Relaxed structures: LaPdAuSn2

One point defect at a time was put into LaPdAuSn2: Sn-on-Pd antisite; Au vacancy. The perfect cell has 30 atoms. Its lattice was held, and the atoms relaxed.

A neutral Sn-on-Pd antisite in LaPdAuSn2 (P4/nmm), 30-atom cell, relaxed in r2SCAN:
{"group": "Cmm2", "cell": {"a": 6.594, "b": 19.781, "c": 10.787}, "sites": [["Au", "4c", 0.25, 0.25, 0.9995], ["Au", "8f", 0.227, 0.4106, 0.0029], ["La", "2a", 0, 0, 0.2423], ["La", "2b", 0, 0.5, 0.7564], ["La", "4e", 0, 0.1659, 0.7516], ["La", "4e", 0, 0.3305, 0.2426], ["Pd", "2b", 0, 0.5, 0.3802], ["Pd", "4e", 0, 0.1659, 0.3753], ["Pd", "4e", 0, 0.3314, 0.6163], ["Sn", "2a", 0, 0, 0.6534], ["Sn", "2a", 0, 0, 0.9086], ["Sn", "2b", 0, 0.5, 0.1413], ["Sn", "4c", 0.25, 0.25, 0.4935], ["Sn", "4e", 0, 0.1658, 0.1358], ["Sn", "4e", 0, 0.3286, 0.8535], ["Sn", "8f", 0.2448, 0.4141, 0.4925]]}

A neutral Sn-on-Pd antisite in LaPdAuSn2 (P4/nmm), 30-atom cell, relaxed in PBEsol:
{"group": "Cmm2", "cell": {"a": 6.533, "b": 19.6, "c": 10.695}, "sites": [["Au", "4c", 0.25, 0.25, 0.0002], ["Au", "8f", 0.2257, 0.4093, 0.0021], ["La", "2a", 0, 0, 0.2425], ["La", "2b", 0, 0.5, 0.7564], ["La", "4e", 0, 0.1654, 0.7499], ["La", "4e", 0, 0.3307, 0.2446], ["Pd", "2b", 0, 0.5, 0.3784], ["Pd", "4e", 0, 0.1657, 0.3755], ["Pd", "4e", 0, 0.3323, 0.6148], ["Sn", "2a", 0, 0, 0.6579], ["Sn", "2a", 0, 0, 0.9133], ["Sn", "2b", 0, 0.5, 0.1396], ["Sn", "4c", 0.25, 0.25, 0.4935], ["Sn", "4e", 0, 0.1657, 0.1366], ["Sn", "4e", 0, 0.3274, 0.8515], ["Sn", "8f", 0.2467, 0.4152, 0.4926]]}

A neutral Au vacancy in LaPdAuSn2 (P4/nmm), 30-atom cell, relaxed in r2SCAN:
{"group": "C222", "cell": {"a": 6.594, "b": 19.781, "c": 10.787}, "sites": [["Au", "2b", 0, 0.5, 0], ["Au", "4g", 0, 0.1631, 0], ["Au", "4g", 0, 0.3352, 0], ["La", "4k", 0.25, 0.25, 0.2397], ["La", "8l", 0.2451, 0.4152, 0.7556], ["Pd", "4k", 0.25, 0.25, 0.6235], ["Pd", "8l", 0.2497, 0.4166, 0.3763], ["Sn", "2c", 0, 0.5, 0.5], ["Sn", "2d", 0, 0, 0.5], ["Sn", "4h", 0, 0.1668, 0.5], ["Sn", "4h", 0, 0.3332, 0.5], ["Sn", "4k", 0.25, 0.25, 0.8648], ["Sn", "8l", 0.2407, 0.0794, 0.1339]]}

A neutral Au vacancy in LaPdAuSn2 (P4/nmm), 30-atom cell, relaxed in PBEsol:
{"group": "C222", "cell": {"a": 6.533, "b": 19.6, "c": 10.695}, "sites": [["Au", "2b", 0, 0.5, 0], ["Au", "4g", 0, 0.164, 0], ["Au", "4g", 0, 0.3386, 0], ["La", "4k", 0.25, 0.25, 0.2387], ["La", "8l", 0.2415, 0.4144, 0.7537], ["Pd", "4k", 0.25, 0.25, 0.625], ["Pd", "8l", 0.2493, 0.4164, 0.3752], ["Sn", "2c", 0, 0.5, 0.5], ["Sn", "2d", 0, 0, 0.5], ["Sn", "4h", 0, 0.1668, 0.5], ["Sn", "4h", 0, 0.3328, 0.5], ["Sn", "4k", 0.25, 0.25, 0.8666], ["Sn", "8l", 0.2296, 0.0758, 0.1328]]}
